Relaxed structures from a DFT study of CNH2 adsorbed on Si-terminated NbSi2(10-12)

They can include metastable forms and reference structures, such as a clean host or a free molecule. Learned potentials proposed many of the starting structures, and made any amorphous part.

A slab (CH2NNb27Si60), relaxed in rev-vdW-DF2 with the first 45 atoms held:
91
Lattice="14.3393 0 0 -4.658 10.7008 0 0 0 22.5" pbc="T T F"
Si 10.837 1.617 6
Si 6.56 2.243 6.037
Si -0.275 5.184 6
Si 9.787 5.81 6.037
Si 2.952 8.751 6
Si -1.325 9.377 6.037
Si 13.782 0.504 6.487
Si 2.67 4.071 6.487
Si 5.897 7.638 6.487
Nb 8.364 0.541 6.881
Si 4.105 1.081 6.863
Nb 11.592 4.108 6.881
Si 7.332 4.648 6.863
Nb 0.479 7.674 6.881
Si 10.559 8.215 6.863
Nb 0.284 2.986 7.313
Nb 3.511 6.553 7.313
Nb 6.738 10.12 7.313
Nb 1.702 0.082 7.744
Nb 4.929 3.648 7.744
Nb 8.156 7.215 7.744
Si 9.119 3.031 7.763
Si -1.993 6.598 7.763
Si 1.234 10.165 7.763
Si 12.238 1.901 8.138
Si 1.126 5.468 8.138
Si 4.353 9.035 8.138
Si 6.803 2.023 8.588
Si 2.526 2.649 8.626
Si 10.03 5.59 8.588
Si 5.753 6.216 8.626
Si -1.082 9.157 8.588
Si 8.981 9.783 8.626
Si 9.748 0.911 9.076
Si -1.364 4.478 9.076
Si 1.863 8.045 9.076
Nb 4.331 0.947 9.47
Si 0.071 1.487 9.451
Nb 7.558 4.514 9.47
Si 3.298 5.054 9.451
Nb 10.785 8.081 9.47
Si 6.525 8.621 9.451
Nb 10.589 3.393 9.901
Nb -0.523 6.96 9.901
Nb 2.704 10.526 9.901
Nb 12.004 0.492 10.306
Si 5.1 3.427 10.349
Nb 0.894 4.053 10.323
Si 8.316 6.992 10.32
Nb 4.122 7.625 10.312
Si -2.809 10.553 10.314
Si 8.221 2.294 10.703
Si 11.455 5.867 10.71
Si 0.345 9.43 10.702
Si 2.77 2.418 11.174
Si 12.843 3.063 11.179
Si 5.969 6.011 11.228
Si 1.733 6.622 11.181
Si 9.18 9.561 11.24
Si 4.941 10.197 11.168
Si 5.694 1.311 11.708
Si 8.95 4.864 11.706
Si -2.17 8.437 11.7
Nb 0.308 1.366 12.049
Nb 6.764 8.536 12.034
Nb 3.572 4.912 12.101
Si 10.47 1.89 12.211
Si -0.648 5.465 12.193
Si 2.571 9.038 12.225
Nb 3.349 0.152 12.389
Nb 9.83 7.335 12.399
Nb 6.565 3.799 12.496
Si 12.272 0.242 12.944
Nb 7.954 0.91 12.866
Nb 11.198 4.452 12.876
Si 4.367 7.395 12.944
Nb 0.091 8.009 12.854
Si 1.218 3.748 12.97
Si 7.525 6.278 13.12
Si -3.7 9.738 13.196
Si 3.5 2.445 13.473
Si 12.84 2.625 13.572
Si 8.962 3.269 13.619
Si 1.656 6.124 13.589
Si -2.175 6.851 13.601
Si 4.957 9.786 13.57
Si 1.037 10.427 13.61
C 4.654 3.851 13.675
N 5.631 4.138 14.633
H 5.689 5.099 14.981
H 5.842 3.44 15.351

A slab (CH2NNb27Si60), relaxed in rev-vdW-DF2 with the first 45 atoms held:
91
Lattice="14.3393 0 0 -4.658 10.7008 0 0 0 22.5" pbc="T T F"
Si 10.837 1.617 6
Si 6.56 2.243 6.037
Si -0.275 5.184 6
Si 9.787 5.81 6.037
Si 2.952 8.751 6
Si -1.325 9.377 6.037
Si 13.782 0.504 6.487
Si 2.67 4.071 6.487
Si 5.897 7.638 6.487
Nb 8.364 0.541 6.881
Si 4.105 1.081 6.863
Nb 11.592 4.108 6.881
Si 7.332 4.648 6.863
Nb 0.479 7.674 6.881
Si 10.559 8.215 6.863
Nb 0.284 2.986 7.313
Nb 3.511 6.553 7.313
Nb 6.738 10.12 7.313
Nb 1.702 0.082 7.744
Nb 4.929 3.648 7.744
Nb 8.156 7.215 7.744
Si 9.119 3.031 7.763
Si -1.993 6.598 7.763
Si 1.234 10.165 7.763
Si 12.238 1.901 8.138
Si 1.126 5.468 8.138
Si 4.353 9.035 8.138
Si 6.803 2.023 8.588
Si 2.526 2.649 8.626
Si 10.03 5.59 8.588
Si 5.753 6.216 8.626
Si -1.082 9.157 8.588
Si 8.981 9.783 8.626
Si 9.748 0.911 9.076
Si -1.364 4.478 9.076
Si 1.863 8.045 9.076
Nb 4.331 0.947 9.47
Si 0.071 1.487 9.451
Nb 7.558 4.514 9.47
Si 3.298 5.054 9.451
Nb 10.785 8.081 9.47
Si 6.525 8.621 9.451
Nb 10.589 3.393 9.901
Nb -0.523 6.96 9.901
Nb 2.704 10.526 9.901
Nb 12.004 0.492 10.306
Si 5.101 3.427 10.349
Nb 0.894 4.053 10.323
Si 8.316 6.992 10.32
Nb 4.122 7.625 10.312
Si -2.809 10.553 10.313
Si 8.221 2.294 10.703
Si 11.455 5.867 10.71
Si 0.345 9.43 10.701
Si 2.77 2.418 11.174
Si 12.843 3.062 11.178
Si 5.969 6.01 11.228
Si 1.733 6.622 11.181
Si 9.179 9.561 11.24
Si 4.941 10.197 11.168
Si 5.694 1.311 11.708
Si 8.95 4.864 11.706
Si -2.171 8.437 11.7
Nb 0.307 1.365 12.049
Nb 6.764 8.536 12.034
Nb 3.573 4.912 12.102
Si 10.47 1.889 12.211
Si -0.649 5.466 12.192
Si 2.57 9.038 12.225
Nb 3.348 0.152 12.388
Nb 9.83 7.335 12.399
Nb 6.566 3.798 12.496
Si 12.272 0.243 12.944
Nb 7.954 0.909 12.866
Nb 11.199 4.452 12.876
Si 4.368 7.395 12.944
Nb 0.091 8.009 12.853
Si 1.216 3.75 12.971
Si 7.524 6.278 13.121
Si -3.7 9.738 13.196
Si 3.494 2.445 13.472
Si 12.843 2.627 13.573
Si 8.963 3.269 13.619
Si 1.656 6.124 13.589
Si -2.175 6.851 13.601
Si 4.96 9.787 13.57
Si 1.037 10.428 13.61
C 4.655 3.847 13.674
N 5.633 4.125 14.633
H 5.695 5.083 14.989
H 5.841 3.421 15.347

A slab (CH2NNb27Si60), relaxed in rev-vdW-DF2 with the first 45 atoms held:
91
Lattice="14.3393 0 0 -4.658 10.7008 0 0 0 22.5" pbc="T T F"
Si 10.837 1.617 6
Si 6.56 2.243 6.037
Si -0.275 5.184 6
Si 9.787 5.81 6.037
Si 2.952 8.751 6
Si -1.325 9.377 6.037
Si 13.782 0.504 6.487
Si 2.67 4.071 6.487
Si 5.897 7.638 6.487
Nb 8.364 0.541 6.881
Si 4.105 1.081 6.863
Nb 11.592 4.108 6.881
Si 7.332 4.648 6.863
Nb 0.479 7.674 6.881
Si 10.559 8.215 6.863
Nb 0.284 2.986 7.313
Nb 3.511 6.553 7.313
Nb 6.738 10.12 7.313
Nb 1.702 0.082 7.744
Nb 4.929 3.648 7.744
Nb 8.156 7.215 7.744
Si 9.119 3.031 7.763
Si -1.993 6.598 7.763
Si 1.234 10.165 7.763
Si 12.238 1.901 8.138
Si 1.126 5.468 8.138
Si 4.353 9.035 8.138
Si 6.803 2.023 8.588
Si 2.526 2.649 8.626
Si 10.03 5.59 8.588
Si 5.753 6.216 8.626
Si -1.082 9.157 8.588
Si 8.981 9.783 8.626
Si 9.748 0.911 9.076
Si -1.364 4.478 9.076
Si 1.863 8.045 9.076
Nb 4.331 0.947 9.47
Si 0.071 1.487 9.451
Nb 7.558 4.514 9.47
Si 3.298 5.054 9.451
Nb 10.785 8.081 9.47
Si 6.525 8.621 9.451
Nb 10.589 3.393 9.901
Nb -0.523 6.96 9.901
Nb 2.704 10.526 9.901
Nb 12 0.495 10.301
Si 5.078 3.422 10.32
Nb 0.9 4.061 10.319
Si 8.309 6.984 10.319
Nb 4.123 7.624 10.311
Si -2.77 10.567 10.352
Si 8.219 2.305 10.7
Si 11.445 5.87 10.707
Si 0.331 9.434 10.727
Si 12.836 3.077 11.183
Si 1.735 6.623 11.179
Si 9.158 9.544 11.189
Si 4.95 10.191 11.162
Si 2.733 2.395 11.251
Si 5.953 6 11.262
Si 5.707 1.323 11.713
Si 8.927 4.893 11.708
Si -2.201 8.457 11.712
Nb 0.287 1.378 12.039
Nb 3.542 4.939 12.033
Nb 6.762 8.513 12.033
Si 10.472 1.909 12.207
Si -0.644 5.459 12.227
Si 2.544 9.049 12.184
Nb 6.572 3.77 12.412
Nb 9.802 7.333 12.406
Nb 3.378 0.168 12.55
Si 12.252 0.226 12.931
Nb 8.002 0.914 12.856
Nb 11.188 4.45 12.861
Si 4.352 7.402 12.948
Nb 0.058 8.03 12.901
Si 1.179 3.748 12.963
Si 4.165 2.661 13.223
Si 7.428 6.202 13.216
Si -3.848 9.796 13.18
Si 12.778 2.588 13.581
Si 8.918 3.308 13.597
Si 1.662 6.097 13.578
Si -2.217 6.828 13.588
Si 5.023 9.815 13.561
Si 1.263 10.54 13.777
C -0.267 9.68 14.232
N -1.365 10.275 14.863
H -2.092 9.635 15.203
H 3.441 0.374 15.484

A slab (CH2NNb27Si60), relaxed in rev-vdW-DF2 with the first 45 atoms held:
91
Lattice="14.3393 0 0 -4.658 10.7008 0 0 0 22.5" pbc="T T F"
Si 10.837 1.617 6
Si 6.56 2.243 6.037
Si -0.275 5.184 6
Si 9.787 5.81 6.037
Si 2.952 8.751 6
Si -1.325 9.377 6.037
Si 13.782 0.504 6.487
Si 2.67 4.071 6.487
Si 5.897 7.638 6.487
Nb 8.364 0.541 6.881
Si 4.105 1.081 6.863
Nb 11.592 4.108 6.881
Si 7.332 4.648 6.863
Nb 0.479 7.674 6.881
Si 10.559 8.215 6.863
Nb 0.284 2.986 7.313
Nb 3.511 6.553 7.313
Nb 6.738 10.12 7.313
Nb 1.702 0.082 7.744
Nb 4.929 3.648 7.744
Nb 8.156 7.215 7.744
Si 9.119 3.031 7.763
Si -1.993 6.598 7.763
Si 1.234 10.165 7.763
Si 12.238 1.901 8.138
Si 1.126 5.468 8.138
Si 4.353 9.035 8.138
Si 6.803 2.023 8.588
Si 2.526 2.649 8.626
Si 10.03 5.59 8.588
Si 5.753 6.216 8.626
Si -1.082 9.157 8.588
Si 8.981 9.783 8.626
Si 9.748 0.911 9.076
Si -1.364 4.478 9.076
Si 1.863 8.045 9.076
Nb 4.331 0.947 9.47
Si 0.071 1.487 9.451
Nb 7.558 4.514 9.47
Si 3.298 5.054 9.451
Nb 10.785 8.081 9.47
Si 6.525 8.621 9.451
Nb 10.589 3.393 9.901
Nb -0.523 6.96 9.901
Nb 2.704 10.526 9.901
Nb 11.998 0.498 10.307
Si 5.088 3.435 10.31
Nb 0.901 4.059 10.314
Si 8.312 6.991 10.322
Nb 4.118 7.623 10.303
Si -2.803 10.565 10.314
Si 8.225 2.296 10.704
Si 11.454 5.87 10.709
Si 0.336 9.428 10.714
Si 12.834 3.078 11.183
Si 1.722 6.624 11.174
Si 9.156 9.542 11.209
Si 4.949 10.205 11.185
Si 2.722 2.425 11.311
Si 5.947 6.001 11.254
Si 5.74 1.304 11.651
Si 8.95 4.897 11.703
Si -2.184 8.45 11.716
Nb 0.291 1.381 12.033
Nb 3.529 4.947 12.046
Nb 6.76 8.516 12.038
Si 10.463 1.894 12.213
Si -0.657 5.468 12.232
Si 2.591 9.022 12.181
Nb 6.609 3.77 12.37
Nb 9.818 7.326 12.405
Nb 3.321 0.169 12.46
Si 12.255 0.216 12.947
Nb 7.962 0.88 12.869
Nb 11.196 4.46 12.866
Si 4.385 7.356 12.929
Nb 0.09 8.059 12.877
Si 1.144 3.804 12.956
Si 7.436 6.203 13.201
Si -3.788 9.767 13.176
Si 4.355 2.741 13.259
Si 12.761 2.566 13.577
Si 8.923 3.28 13.589
Si 1.728 6.223 13.584
Si -2.167 6.869 13.626
Si 4.917 9.732 13.579
Si 0.978 10.55 13.747
C 4.291 1.173 14.264
N 3.099 0.639 14.772
H 2.332 1.27 15.024
H -1.5 10.507 15.366

A slab (CH2NNb27Si60), relaxed in rev-vdW-DF2 with the first 45 atoms held:
91
Lattice="14.3393 0 0 -4.658 10.7008 0 0 0 22.5" pbc="T T F"
Si 10.837 1.617 6
Si 6.56 2.243 6.037
Si -0.275 5.184 6
Si 9.787 5.81 6.037
Si 2.952 8.751 6
Si -1.325 9.377 6.037
Si 13.782 0.504 6.487
Si 2.67 4.071 6.487
Si 5.897 7.638 6.487
Nb 8.364 0.541 6.881
Si 4.105 1.081 6.863
Nb 11.592 4.108 6.881
Si 7.332 4.648 6.863
Nb 0.479 7.674 6.881
Si 10.559 8.215 6.863
Nb 0.284 2.986 7.313
Nb 3.511 6.553 7.313
Nb 6.738 10.12 7.313
Nb 1.702 0.082 7.744
Nb 4.929 3.648 7.744
Nb 8.156 7.215 7.744
Si 9.119 3.031 7.763
Si -1.993 6.598 7.763
Si 1.234 10.165 7.763
Si 12.238 1.901 8.138
Si 1.126 5.468 8.138
Si 4.353 9.035 8.138
Si 6.803 2.023 8.588
Si 2.526 2.649 8.626
Si 10.03 5.59 8.588
Si 5.753 6.216 8.626
Si -1.082 9.157 8.588
Si 8.981 9.783 8.626
Si 9.748 0.911 9.076
Si -1.364 4.478 9.076
Si 1.863 8.045 9.076
Nb 4.331 0.947 9.47
Si 0.071 1.487 9.451
Nb 7.558 4.514 9.47
Si 3.298 5.054 9.451
Nb 10.785 8.081 9.47
Si 6.525 8.621 9.451
Nb 10.589 3.393 9.901
Nb -0.523 6.96 9.901
Nb 2.704 10.526 9.901
Nb 11.997 0.5 10.309
Si 5.082 3.421 10.317
Nb 0.89 4.052 10.331
Si 8.315 6.992 10.319
Nb 4.126 7.636 10.307
Si -2.794 10.565 10.322
Si 8.218 2.297 10.707
Si 11.445 5.865 10.705
Si 0.339 9.43 10.709
Si 2.739 2.421 11.242
Si 12.831 3.059 11.21
Si 5.96 5.997 11.243
Si 1.728 6.619 11.152
Si 4.951 10.194 11.161
Si 9.166 9.569 11.26
Si 5.697 1.324 11.715
Si 8.924 4.893 11.708
Si -2.187 8.453 11.715
Nb 0.302 1.384 12.024
Nb 3.552 4.952 12.045
Nb 6.753 8.514 12.047
Si 10.389 1.899 12.161
Si -0.705 5.5 12.177
Si 2.581 9.059 12.218
Nb 3.37 0.19 12.409
Nb 6.582 3.764 12.403
Nb 9.806 7.337 12.402
Si 12.248 0.33 12.946
Nb 7.954 0.894 12.865
Si 1.238 4.085 12.937
Nb 11.167 4.463 12.861
Si 4.399 7.468 12.93
Nb 0.08 8.029 12.867
Si 4.204 2.639 13.213
Si 7.418 6.2 13.212
Si -3.696 9.756 13.204
Si 8.91 3.302 13.618
Si 2.048 6.566 13.575
Si -2.2 6.863 13.629
Si 5.067 9.907 13.58
Si 1.026 10.433 13.618
Si 12.865 2.668 13.652
C 0.399 2.826 14.008
N 0.923 2.383 15.203
H 1.935 2.4 15.328
H 0.456 1.621 15.691
